Relaxed structures from a DFT study of the hcp Ru(0001) / 4 atomic planes of W2N (fcc metal with ordered N in half of its octahedral holes)(001) / hcp Ru(0001) junction

They can include metastable forms and reference structures, such as a clean host or a free molecule. Learned potentials proposed many of the starting structures, and made any amorphous part.

The stack (N20Ru150W40), relaxed in r2SCAN under constraints:
210
Lattice="9.6967 0 0 0.25 9.6919 0 0 0 41" pbc="T T F"
Ru 8.201 0.432 6.5
Ru 1.107 1.079 6.5
Ru 3.709 1.725 6.5
Ru 6.312 2.371 6.5
Ru 8.914 3.017 6.5
Ru 1.82 3.663 6.5
Ru 4.423 4.309 6.5
Ru 7.025 4.955 6.5
Ru 9.627 5.601 6.5
Ru 2.533 6.248 6.5
Ru 5.136 6.894 6.5
Ru 7.738 7.54 6.5
Ru 0.644 8.186 6.5
Ru 3.246 8.832 6.5
Ru 5.849 9.478 6.5
Ru 2.601 0.644 8.637
Ru 5.203 1.291 8.637
Ru 7.806 1.937 8.637
Ru 0.711 2.583 8.637
Ru 3.314 3.229 8.637
Ru 5.916 3.875 8.637
Ru 8.519 4.521 8.637
Ru 1.424 5.167 8.637
Ru 4.027 5.813 8.637
Ru 6.629 6.46 8.637
Ru 9.232 7.106 8.637
Ru 2.138 7.752 8.637
Ru 4.74 8.398 8.637
Ru 7.343 9.044 8.637
Ru 9.945 9.69 8.637
Ru 7.013 4.964 10.744
Ru 8.198 0.439 10.775
Ru 1.107 1.077 10.777
Ru 3.718 1.719 10.776
Ru 6.313 2.352 10.789
Ru 8.916 3.002 10.77
Ru 1.825 3.655 10.764
Ru 4.416 4.306 10.768
Ru 9.62 5.61 10.756
Ru 2.528 6.254 10.758
Ru 5.137 6.902 10.773
Ru 7.735 7.552 10.79
Ru 0.644 8.195 10.772
Ru 3.252 8.84 10.784
Ru 5.852 9.489 10.775
Ru 8.491 4.507 12.824
Ru 2.598 0.67 12.941
Ru 0.712 2.595 12.91
Ru 3.32 3.213 12.913
Ru 5.925 3.862 12.857
Ru 1.411 5.163 12.856
Ru 4.012 5.826 12.851
Ru 6.628 6.466 12.887
Ru 9.23 7.122 12.885
Ru 2.126 7.751 12.899
Ru 4.765 8.401 12.916
Ru 9.942 9.679 12.942
Ru 5.193 1.307 12.988
Ru 7.803 1.938 12.953
Ru 7.353 9.039 12.958
Ru 4.438 4.341 14.938
Ru 7.033 4.951 14.926
Ru 9.601 5.582 14.905
Ru 1.108 1.071 15.033
Ru 1.846 3.673 15.018
Ru 2.505 6.266 14.962
Ru 3.23 8.757 14.999
Ru 8.227 0.386 15.057
Ru 8.956 3.059 15.084
Ru 5.088 6.916 15.068
Ru 5.845 9.421 15.057
Ru 3.713 1.71 15.202
Ru 0.653 8.19 15.166
Ru 6.297 2.398 15.255
Ru 7.728 7.554 15.309
W 2.136 0.089 17.202
W 7.965 1.934 17.224
W 0.54 6.016 17.223
W 3.95 3.805 17.252
W 3.316 6.965 17.326
W 6.157 7.917 17.283
W 5.015 1.005 17.405
W 1.13 2.879 17.39
N 6.075 2.985 17.357
N 8.112 6.827 17.374
W 9.117 8.827 17.422
N 2.259 4.93 17.542
W 7.087 4.922 17.459
N 0.2 1.009 17.57
N 4.265 8.826 17.645
W 6.973 0.065 19.144
W 8.984 3.977 19.102
W 5.199 5.852 19.051
W 1.338 7.858 19.129
W 3.09 1.984 19.156
N 2.104 0.052 19.388
N 7.976 2.003 19.392
N 4.137 3.98 19.443
N 0.326 5.888 19.386
N 6.158 7.806 19.425
W 6.053 2.994 19.471
W 8.089 6.854 19.49
W 0.18 0.988 19.604
W 2.201 4.899 19.568
W 4.256 8.781 19.672
W 5.048 1.039 21.046
W 7.084 4.93 21.025
W 1.184 2.969 21.078
N 5.226 5.856 21.149
N 1.324 7.771 21.247
W 9.107 8.774 21.155
N 6.949 0.063 21.271
N 3.118 2.022 21.29
N 8.975 3.917 21.268
W 3.187 6.8 21.402
W 2.126 0.078 21.543
W 7.978 1.974 21.533
W 0.259 5.846 21.545
W 6.171 7.816 21.547
W 4.031 3.989 21.568
N 3.514 5.44 22.89
N 6.995 4.878 23.045
N 5.064 1.046 23.061
N 1.093 2.854 23.113
W 0.22 1.025 23.281
W 8.183 6.875 23.26
N 9.097 8.722 23.258
W 4.337 8.901 23.322
W 6.925 0.021 23.438
W 6.031 2.897 23.367
W 5.308 5.991 23.437
W 1.406 7.928 23.398
W 3.178 1.946 23.474
W 8.749 3.888 23.488
W 1.804 4.697 23.49
Ru 3.47 7.523 25.432
Ru 6.057 8.131 25.384
Ru 8.721 8.819 25.477
Ru 9.156 1.774 25.626
Ru 4.675 2.948 25.641
Ru 0.892 6.798 25.592
Ru 1.596 9.491 25.582
Ru 3.935 0.448 25.671
Ru 6.538 1.13 25.668
Ru 2.079 2.36 25.679
Ru 7.27 3.588 25.685
Ru 0.188 4.27 25.741
Ru 7.978 6.157 25.651
Ru 2.8 4.946 25.769
Ru 5.38 5.556 25.776
Ru 9.539 0.179 27.689
Ru 9.08 7.3 27.706
Ru 1.997 7.944 27.698
Ru 4.61 8.56 27.713
Ru 7.196 9.215 27.702
Ru 2.445 0.827 27.771
Ru 5.052 1.478 27.795
Ru 7.665 2.12 27.816
Ru 0.545 2.754 27.827
Ru 3.165 3.416 27.828
Ru 8.378 4.715 27.844
Ru 1.307 5.371 27.836
Ru 3.891 6.033 27.845
Ru 6.505 6.67 27.778
Ru 5.775 4.048 27.858
Ru 3.948 0.388 29.911
Ru 6.552 1.028 29.915
Ru 9.154 1.672 29.927
Ru 2.059 2.33 29.922
Ru 4.659 2.975 29.923
Ru 7.269 3.628 29.925
Ru 0.176 4.28 29.924
Ru 2.78 4.926 29.934
Ru 5.386 5.577 29.926
Ru 7.982 6.227 29.924
Ru 0.88 6.88 29.898
Ru 3.48 7.528 29.905
Ru 6.086 8.162 29.895
Ru 8.69 8.802 29.889
Ru 1.587 9.438 29.902
Ru 9.548 0.189 32.05
Ru 2.454 0.835 32.05
Ru 5.056 1.481 32.05
Ru 7.659 2.127 32.05
Ru 0.565 2.774 32.05
Ru 3.167 3.42 32.05
Ru 5.77 4.066 32.05
Ru 8.372 4.712 32.05
Ru 1.278 5.358 32.05
Ru 3.88 6.004 32.05
Ru 6.483 6.65 32.05
Ru 9.085 7.296 32.05
Ru 1.991 7.943 32.05
Ru 4.593 8.589 32.05
Ru 7.196 9.235 32.05
Ru 3.948 0.401 34.187
Ru 6.55 1.047 34.187
Ru 9.153 1.693 34.187
Ru 2.058 2.339 34.187
Ru 4.661 2.986 34.187
Ru 7.263 3.632 34.187
Ru 0.169 4.278 34.187
Ru 2.772 4.924 34.187
Ru 5.374 5.57 34.187
Ru 7.977 6.216 34.187
Ru 0.882 6.862 34.187
Ru 3.485 7.508 34.187
Ru 6.087 8.155 34.187
Ru 8.69 8.801 34.187
Ru 1.595 9.447 34.187

The stack (N20Ru150W40), relaxed in r2SCAN under constraints:
210
Lattice="9.6967 0 0 0.25 9.6919 0 0 0 41" pbc="T T F"
Ru 8.201 0.432 6.5
Ru 1.107 1.079 6.5
Ru 3.709 1.725 6.5
Ru 6.312 2.371 6.5
Ru 8.914 3.017 6.5
Ru 1.82 3.663 6.5
Ru 4.423 4.309 6.5
Ru 7.025 4.955 6.5
Ru 9.627 5.601 6.5
Ru 2.533 6.248 6.5
Ru 5.136 6.894 6.5
Ru 7.738 7.54 6.5
Ru 0.644 8.186 6.5
Ru 3.246 8.832 6.5
Ru 5.849 9.478 6.5
Ru 2.601 0.644 8.637
Ru 5.203 1.291 8.637
Ru 7.806 1.937 8.637
Ru 0.711 2.583 8.637
Ru 3.314 3.229 8.637
Ru 5.916 3.875 8.637
Ru 8.519 4.521 8.637
Ru 1.424 5.167 8.637
Ru 4.027 5.813 8.637
Ru 6.629 6.46 8.637
Ru 9.232 7.106 8.637
Ru 2.138 7.752 8.637
Ru 4.74 8.398 8.637
Ru 7.343 9.044 8.637
Ru 9.945 9.69 8.637
Ru 7.014 4.964 10.744
Ru 8.198 0.439 10.776
Ru 1.106 1.077 10.776
Ru 3.718 1.719 10.775
Ru 6.313 2.352 10.787
Ru 8.916 3.002 10.77
Ru 1.824 3.656 10.764
Ru 4.416 4.307 10.768
Ru 9.62 5.61 10.755
Ru 2.528 6.255 10.757
Ru 5.136 6.902 10.773
Ru 7.736 7.552 10.79
Ru 0.644 8.195 10.774
Ru 3.252 8.839 10.784
Ru 5.852 9.489 10.775
Ru 8.493 4.507 12.824
Ru 2.601 0.669 12.935
Ru 0.709 2.596 12.906
Ru 3.32 3.213 12.911
Ru 5.926 3.862 12.858
Ru 1.411 5.165 12.855
Ru 4.011 5.825 12.852
Ru 6.627 6.467 12.885
Ru 9.23 7.12 12.884
Ru 2.126 7.751 12.9
Ru 4.765 8.401 12.913
Ru 9.942 9.678 12.942
Ru 5.195 1.306 12.987
Ru 7.803 1.939 12.951
Ru 7.354 9.039 12.959
Ru 4.44 4.34 14.934
Ru 7.035 4.954 14.925
Ru 9.603 5.582 14.907
Ru 1.113 1.073 15.021
Ru 1.848 3.675 15.017
Ru 2.504 6.266 14.967
Ru 3.226 8.763 14.999
Ru 8.227 0.386 15.059
Ru 8.957 3.055 15.093
Ru 5.089 6.913 15.062
Ru 5.844 9.42 15.054
Ru 3.71 1.711 15.195
Ru 6.297 2.4 15.249
Ru 0.656 8.2 15.178
Ru 7.724 7.558 15.309
W 2.084 0.062 17.204
W 7.947 1.922 17.233
W 3.907 3.785 17.242
W 0.516 6.012 17.228
N 6.041 2.975 17.349
W 3.305 6.945 17.337
W 6.137 7.894 17.283
W 5.004 0.992 17.396
W 1.092 2.855 17.367
W 7.061 4.904 17.449
N 8.081 6.816 17.371
W 9.093 8.819 17.416
N 0.165 0.991 17.597
N 2.226 4.917 17.554
N 4.237 8.815 17.618
W 3.073 1.957 19.145
W 8.949 3.974 19.096
W 5.164 5.834 19.079
W 6.942 0.052 19.156
W 1.321 7.843 19.156
N 2.075 0.05 19.399
N 7.956 1.995 19.409
N 4.112 3.954 19.41
N 0.292 5.873 19.384
N 6.145 7.804 19.42
W 6.032 2.96 19.453
W 8.064 6.85 19.484
W 0.146 0.982 19.624
W 2.207 4.913 19.575
W 4.233 8.777 19.639
W 7.047 4.909 21.035
W 5.038 1.046 21.056
W 1.182 2.976 21.073
N 5.149 5.847 21.202
W 3.209 6.817 21.218
W 9.087 8.773 21.19
N 6.926 0.059 21.281
N 3.1 1.997 21.286
N 8.946 3.911 21.263
N 1.288 7.779 21.273
W 4.068 3.947 21.549
W 0.234 5.85 21.519
W 6.146 7.768 21.529
W 2.096 0.083 21.557
W 7.975 1.975 21.563
N 5.072 1.035 23.062
N 1.164 2.951 23.112
N 6.984 4.896 23.057
W 8.031 6.766 23.246
W 0.299 1.071 23.281
W 2.013 4.815 23.289
N 3.212 6.898 23.331
N 9.057 8.716 23.301
W 4.298 8.837 23.292
W 6.031 2.968 23.369
W 5.02 5.871 23.366
W 1.333 7.82 23.413
W 7.155 9.609 23.429
W 3.221 1.983 23.476
W 8.83 3.941 23.48
Ru 6.141 7.88 25.342
Ru 3.526 7.238 25.474
Ru 8.783 8.539 25.479
Ru 9.209 1.494 25.646
Ru 2.879 4.626 25.628
Ru 8.053 5.918 25.647
Ru 0.925 6.544 25.612
Ru 1.645 9.243 25.592
Ru 3.992 0.208 25.651
Ru 6.593 0.874 25.691
Ru 2.094 2.026 25.715
Ru 4.725 2.679 25.673
Ru 7.34 3.347 25.67
Ru 0.266 4.019 25.724
Ru 5.47 5.246 25.701
Ru 3.967 5.751 27.746
Ru 6.562 6.406 27.727
Ru 9.148 7.039 27.698
Ru 2.065 7.678 27.682
Ru 4.678 8.303 27.675
Ru 7.256 8.955 27.684
Ru 9.857 9.608 27.695
Ru 2.519 0.556 27.783
Ru 5.118 1.205 27.803
Ru 7.726 1.861 27.835
Ru 0.611 2.496 27.822
Ru 3.231 3.158 27.812
Ru 5.853 3.786 27.835
Ru 8.461 4.444 27.816
Ru 1.393 5.096 27.8
Ru 4.021 0.115 29.903
Ru 6.62 0.761 29.912
Ru 9.223 1.409 29.915
Ru 2.131 2.065 29.908
Ru 4.728 2.719 29.907
Ru 7.341 3.373 29.914
Ru 0.252 4.02 29.912
Ru 2.856 4.667 29.904
Ru 5.45 5.317 29.902
Ru 8.048 5.963 29.897
Ru 0.953 6.609 29.886
Ru 3.555 7.252 29.877
Ru 6.155 7.892 29.873
Ru 8.757 8.532 29.877
Ru 1.656 9.169 29.885
Ru 2.525 0.571 32.032
Ru 5.127 1.217 32.032
Ru 7.73 1.863 32.032
Ru 0.636 2.509 32.032
Ru 3.238 3.155 32.032
Ru 5.841 3.801 32.032
Ru 8.443 4.447 32.032
Ru 1.349 5.094 32.032
Ru 3.951 5.74 32.032
Ru 6.554 6.386 32.032
Ru 9.156 7.032 32.032
Ru 2.062 7.678 32.032
Ru 4.664 8.324 32.032
Ru 7.267 8.97 32.032
Ru 9.869 9.616 32.032
Ru 4.019 0.137 34.17
Ru 6.621 0.783 34.17
Ru 9.224 1.429 34.17
Ru 2.129 2.075 34.17
Ru 4.732 2.721 34.17
Ru 7.334 3.367 34.17
Ru 0.24 4.013 34.17
Ru 2.843 4.659 34.17
Ru 5.445 5.306 34.17
Ru 8.047 5.952 34.17
Ru 0.953 6.598 34.17
Ru 3.556 7.244 34.17
Ru 6.158 7.89 34.17
Ru 8.761 8.536 34.17
Ru 1.666 9.182 34.17

The stack (N20Ru149W40), relaxed in r2SCAN under constraints:
209
Lattice="9.6967 0 0 0.25 9.6919 0 0 0 41" pbc="T T F"
Ru 8.201 0.432 6.5
Ru 1.107 1.079 6.5
Ru 3.709 1.725 6.5
Ru 6.312 2.371 6.5
Ru 8.914 3.017 6.5
Ru 1.82 3.663 6.5
Ru 4.423 4.309 6.5
Ru 7.025 4.955 6.5
Ru 9.627 5.601 6.5
Ru 2.533 6.248 6.5
Ru 5.136 6.894 6.5
Ru 7.738 7.54 6.5
Ru 0.644 8.186 6.5
Ru 3.246 8.832 6.5
Ru 5.849 9.478 6.5
Ru 2.601 0.644 8.637
Ru 5.203 1.291 8.637
Ru 7.806 1.937 8.637
Ru 0.711 2.583 8.637
Ru 3.314 3.229 8.637
Ru 5.916 3.875 8.637
Ru 8.519 4.521 8.637
Ru 1.424 5.167 8.637
Ru 4.027 5.813 8.637
Ru 6.629 6.46 8.637
Ru 9.232 7.106 8.637
Ru 2.138 7.752 8.637
Ru 4.74 8.398 8.637
Ru 7.343 9.044 8.637
Ru 9.945 9.69 8.637
Ru 8.203 0.43 10.781
Ru 1.112 1.085 10.764
Ru 3.707 1.732 10.775
Ru 6.306 2.374 10.774
Ru 8.919 3.018 10.767
Ru 1.827 3.652 10.784
Ru 4.42 4.299 10.766
Ru 7.023 4.951 10.776
Ru 9.627 5.599 10.764
Ru 2.53 6.252 10.751
Ru 5.131 6.902 10.756
Ru 7.73 7.544 10.763
Ru 0.638 8.189 10.77
Ru 3.245 8.842 10.784
Ru 5.851 9.484 10.782
Ru 2.613 0.635 12.927
Ru 5.198 1.272 12.932
Ru 7.817 1.941 12.909
Ru 0.721 2.593 12.939
Ru 5.898 3.896 12.921
Ru 8.517 4.522 12.903
Ru 1.449 5.159 12.885
Ru 4.028 5.801 12.86
Ru 6.614 6.463 12.871
Ru 9.21 7.112 12.866
Ru 2.134 7.764 12.869
Ru 4.726 8.411 12.875
Ru 7.335 9.029 12.932
Ru 0.27 9.689 12.901
Ru 3.311 3.237 12.973
Ru 2.551 6.265 14.924
Ru 5.12 6.895 14.938
Ru 8.173 0.414 15.015
Ru 3.722 1.644 15.048
Ru 6.34 2.352 14.977
Ru 8.937 3.019 14.996
Ru 9.665 5.641 14.951
Ru 7.752 7.491 15.049
Ru 0.619 8.182 15.017
Ru 1.117 1.026 15.066
Ru 7.04 4.973 15.114
Ru 1.794 3.67 15.213
Ru 4.461 4.339 15.172
Ru 5.861 9.543 15.199
Ru 3.24 8.825 15.359
W 7.005 1.084 17.202
W 3.276 3.069 17.238
W 8.911 4.98 17.182
W 6.044 6.612 17.198
W 0.344 2.155 17.29
W 6.171 3.871 17.335
N 3.124 7.932 17.302
W 1.447 9.109 17.26
W 4.151 0.307 17.43
W 2.202 5.981 17.41
W 8.399 8.149 17.371
N 1.253 4.066 17.473
N 8.957 0.362 17.672
N 5.155 2.084 17.672
N 8.094 3.02 17.652
W 4.253 5.062 19.018
W 6.289 8.833 19.045
W 2.211 1.212 19.14
W 0.419 6.952 19.077
N 5.274 6.955 19.158
N 3.272 3.113 19.397
N 9.163 5.006 19.417
W 7.277 5.919 19.422
W 3.346 7.973 19.358
N 1.433 8.966 19.387
N 7.098 1.206 19.499
W 1.337 4.034 19.582
W 9.002 0.294 19.692
W 5.217 2.134 19.702
W 8.097 3.105 19.661
W 8.232 7.932 20.941
W 2.392 6.066 21.008
W 4.156 0.134 21.062
N 4.263 5.029 21.146
N 2.263 1.143 21.236
N 0.448 6.954 21.208
N 6.318 8.881 21.158
W 6.195 4.107 21.311
W 5.297 6.952 21.363
W 0.362 2.182 21.493
W 3.226 3.085 21.523
W 9.104 4.911 21.52
W 1.472 8.859 21.489
W 7.091 1.194 21.639
N 8.098 3.096 21.956
N 8.225 7.872 22.953
N 4.144 0.155 23.141
N 2.376 6.053 23.088
W 5.01 2.06 23.235
W 1.548 4.181 23.24
W 7.206 6.099 23.234
W 3.405 7.889 23.178
W 9.157 9.642 23.228
W 4.323 5.09 23.34
W 6.329 8.798 23.31
W 2.149 0.955 23.357
N 6.223 4.045 23.407
W 0.372 6.871 23.369
N 0.283 2.321 23.682
W 7.89 2.871 24.037
Ru 8.769 5.463 25.35
Ru 7.402 0.292 25.431
Ru 0.388 0.906 25.35
Ru 6.181 4.791 25.359
Ru 1.734 6.115 25.443
Ru 5.033 9.349 25.409
Ru 0.839 3.446 25.544
Ru 3.531 4.118 25.537
Ru 4.315 6.776 25.489
Ru 6.915 7.485 25.542
Ru 2.435 8.765 25.503
Ru 2.979 1.629 25.625
Ru 5.64 2.228 25.638
Ru 9.522 8.12 25.556
Ru 8.506 1.433 27.642
Ru 2.094 4.619 27.617
Ru 4.713 5.253 27.601
Ru 7.332 5.893 27.577
Ru 0.224 6.522 27.585
Ru 2.827 7.196 27.595
Ru 5.413 7.851 27.61
Ru 8.024 8.512 27.638
Ru 0.939 9.143 27.629
Ru 3.275 0.094 27.676
Ru 5.898 0.728 27.657
Ru 1.411 2.025 27.67
Ru 4.035 2.694 27.719
Ru 6.655 3.346 27.697
Ru 9.164 3.971 27.651
Ru 7.395 0.311 29.758
Ru 0.286 0.951 29.754
Ru 2.899 1.599 29.787
Ru 5.513 2.245 29.792
Ru 8.11 2.893 29.767
Ru 1 3.544 29.777
Ru 3.603 4.193 29.78
Ru 6.208 4.844 29.766
Ru 8.809 5.482 29.775
Ru 1.713 6.124 29.762
Ru 4.321 6.76 29.773
Ru 6.922 7.409 29.766
Ru 9.522 8.049 29.763
Ru 2.428 8.699 29.784
Ru 5.033 9.343 29.763
Ru 3.289 0.096 31.902
Ru 5.892 0.742 31.902
Ru 8.494 1.388 31.902
Ru 1.4 2.035 31.902
Ru 4.002 2.681 31.902
Ru 6.605 3.327 31.902
Ru 9.207 3.973 31.902
Ru 2.113 4.619 31.902
Ru 4.715 5.265 31.902
Ru 7.318 5.911 31.902
Ru 0.224 6.557 31.902
Ru 2.826 7.204 31.902
Ru 5.429 7.85 31.902
Ru 8.031 8.496 31.902
Ru 0.937 9.142 31.902
Ru 7.385 0.308 34.039
Ru 0.291 0.954 34.039
Ru 2.894 1.6 34.039
Ru 5.496 2.247 34.039
Ru 8.099 2.893 34.039
Ru 1.004 3.539 34.039
Ru 3.607 4.185 34.039
Ru 6.209 4.831 34.039
Ru 8.812 5.477 34.039
Ru 1.717 6.123 34.039
Ru 4.32 6.769 34.039
Ru 6.922 7.416 34.039
Ru 9.525 8.062 34.039
Ru 2.431 8.708 34.039
Ru 5.033 9.354 34.039

One of the parted halves (N20Ru75W40), relaxed in r2SCAN with the first 30 atoms held:
135
Lattice="9.6967 0 0 0.25 9.6919 0 0 0 41" pbc="T T F"
Ru 8.201 0.432 6.5
Ru 1.107 1.079 6.5
Ru 3.709 1.725 6.5
Ru 6.312 2.371 6.5
Ru 8.914 3.017 6.5
Ru 1.82 3.663 6.5
Ru 4.423 4.309 6.5
Ru 7.025 4.955 6.5
Ru 9.627 5.601 6.5
Ru 2.533 6.248 6.5
Ru 5.136 6.894 6.5
Ru 7.738 7.54 6.5
Ru 0.644 8.186 6.5
Ru 3.246 8.832 6.5
Ru 5.849 9.478 6.5
Ru 2.601 0.644 8.637
Ru 5.203 1.291 8.637
Ru 7.806 1.937 8.637
Ru 0.711 2.583 8.637
Ru 3.314 3.229 8.637
Ru 5.916 3.875 8.637
Ru 8.519 4.521 8.637
Ru 1.424 5.167 8.637
Ru 4.027 5.813 8.637
Ru 6.629 6.46 8.637
Ru 9.232 7.106 8.637
Ru 2.138 7.752 8.637
Ru 4.74 8.398 8.637
Ru 7.343 9.044 8.637
Ru 9.945 9.69 8.637
Ru 8.208 0.417 10.771
Ru 1.106 1.078 10.774
Ru 3.701 1.733 10.751
Ru 6.311 2.381 10.758
Ru 8.921 3.024 10.762
Ru 1.826 3.668 10.782
Ru 4.426 4.315 10.793
Ru 7.025 4.958 10.777
Ru 9.63 5.6 10.781
Ru 2.532 6.254 10.778
Ru 5.131 6.898 10.777
Ru 7.733 7.535 10.771
Ru 0.646 8.188 10.769
Ru 3.245 8.829 10.785
Ru 5.845 9.464 10.764
Ru 5.211 1.275 12.837
Ru 7.816 1.919 12.826
Ru 2.61 0.644 12.893
Ru 0.715 2.591 12.911
Ru 3.326 3.249 12.908
Ru 5.924 3.874 12.899
Ru 8.506 4.515 12.919
Ru 1.437 5.167 12.92
Ru 4.032 5.815 12.937
Ru 6.627 6.441 12.939
Ru 9.231 7.125 12.906
Ru 2.109 7.777 12.935
Ru 4.728 8.411 12.925
Ru 7.328 9.057 12.883
Ru 0.251 9.68 12.903
Ru 3.783 1.733 14.92
Ru 6.345 2.311 14.94
Ru 1.125 1.067 15.004
Ru 8.925 2.933 14.975
Ru 9.591 5.548 14.99
Ru 2.525 6.26 15.025
Ru 5.143 6.853 15.046
Ru 7.745 7.538 14.987
Ru 8.212 0.451 15.113
Ru 1.843 3.597 15.124
Ru 5.876 9.488 15.086
Ru 4.391 4.365 15.214
Ru 7.018 5.014 15.159
Ru 0.618 8.173 15.158
Ru 3.224 8.849 15.209
W 2.84 1.133 17.193
W 6.018 3.073 17.171
N 1.855 3.243 17.245
W 9.578 3.92 17.171
W 2.845 4.995 17.235
W 8.516 6.601 17.212
W 0.09 0.532 17.31
W 4.597 8.378 17.26
W 1.656 7.592 17.426
W 7.344 9.298 17.367
W 5.567 5.705 17.451
N 0.754 5.749 17.652
N 6.547 7.488 17.69
N 4.401 2.189 17.912
N 7.892 3.136 17.869
W 5.175 0.767 19.077
W 1.296 2.511 19.091
W 7.475 4.643 19.163
W 3.649 6.59 19.185
W 9.365 8.448 19.159
W 8.112 1.744 19.306
N 0.329 0.682 19.447
N 2.504 4.616 19.413
N 8.364 6.546 19.398
N 4.561 8.516 19.434
W 2.536 9.405 19.357
W 4.351 3.571 19.513
N 6.227 2.581 19.64
W 0.62 5.532 19.649
W 6.438 7.462 19.733
N 5.271 0.684 21.232
N 1.444 2.596 21.228
W 3.342 1.737 21.328
W 9.182 3.549 21.261
N 7.26 4.439 21.273
W 5.426 5.404 21.315
N 3.45 6.538 21.3
W 1.593 7.497 21.347
N 9.288 8.54 21.299
W 2.559 4.595 21.538
W 8.422 6.567 21.536
W 0.312 0.733 21.595
W 4.44 8.514 21.554
W 7.407 9.419 21.6
W 6.261 2.561 21.705
W 6.33 7.348 22.996
W 0.559 5.557 23.119
W 4.294 3.634 23.215
W 2.451 9.413 23.155
W 4.887 0.662 23.264
W 8.48 1.858 23.281
W 1.504 2.745 23.25
W 7.425 4.728 23.259
W 3.581 6.528 23.276
W 9.579 8.261 23.28
N 6.771 1.025 23.368
N 5.409 5.435 23.548
N 3.15 1.668 23.634
N 9.319 3.753 23.551
N 1.76 7.397 23.618

One of the parted halves (Ru75), relaxed in r2SCAN with the first 30 atoms held:
75
Lattice="9.6967 0 0 0.25 9.6919 0 0 0 41" pbc="T T F"
Ru 1.506 0.399 32.068
Ru 4.109 1.045 32.068
Ru 6.711 1.691 32.068
Ru 9.313 2.337 32.068
Ru 2.219 2.983 32.068
Ru 4.822 3.63 32.068
Ru 7.424 4.276 32.068
Ru 0.33 4.922 32.068
Ru 2.932 5.568 32.068
Ru 5.535 6.214 32.068
Ru 8.137 6.86 32.068
Ru 1.043 7.506 32.068
Ru 3.645 8.152 32.068
Ru 6.248 8.799 32.068
Ru 8.85 9.445 32.068
Ru 5.602 0.611 34.205
Ru 8.205 1.257 34.205
Ru 1.11 1.903 34.205
Ru 3.713 2.549 34.205
Ru 6.315 3.195 34.205
Ru 8.918 3.842 34.205
Ru 1.824 4.488 34.205
Ru 4.426 5.134 34.205
Ru 7.029 5.78 34.205
Ru 9.631 6.426 34.205
Ru 2.537 7.072 34.205
Ru 5.139 7.718 34.205
Ru 7.742 8.364 34.205
Ru 0.647 9.011 34.205
Ru 3.25 9.657 34.205
Ru 5.603 0.607 25.715
Ru 8.204 1.252 25.715
Ru 1.11 1.9 25.715
Ru 3.712 2.544 25.715
Ru 6.314 3.192 25.715
Ru 8.917 3.837 25.715
Ru 1.823 4.485 25.715
Ru 4.426 5.13 25.715
Ru 7.028 5.776 25.715
Ru 9.631 6.422 25.715
Ru 2.535 7.068 25.715
Ru 5.139 7.714 25.715
Ru 7.74 8.361 25.715
Ru 0.647 9.007 25.715
Ru 3.248 9.652 25.715
Ru 1.506 0.398 27.775
Ru 4.108 1.044 27.775
Ru 6.71 1.69 27.775
Ru 9.313 2.336 27.776
Ru 2.219 2.983 27.776
Ru 4.821 3.629 27.775
Ru 7.424 4.275 27.775
Ru 0.329 4.921 27.775
Ru 2.932 5.567 27.775
Ru 5.534 6.213 27.775
Ru 8.137 6.86 27.776
Ru 1.042 7.506 27.775
Ru 3.645 8.151 27.776
Ru 6.247 8.798 27.775
Ru 8.85 9.444 27.775
Ru 5.604 0.609 29.929
Ru 8.207 1.255 29.929
Ru 1.113 1.901 29.929
Ru 3.715 2.547 29.929
Ru 6.318 3.193 29.929
Ru 8.92 3.839 29.929
Ru 1.826 4.486 29.929
Ru 4.428 5.132 29.929
Ru 7.031 5.778 29.929
Ru 9.633 6.424 29.929
Ru 2.539 7.07 29.929
Ru 5.141 7.716 29.929
Ru 7.744 8.363 29.929
Ru 0.65 9.009 29.929
Ru 3.252 9.655 29.929
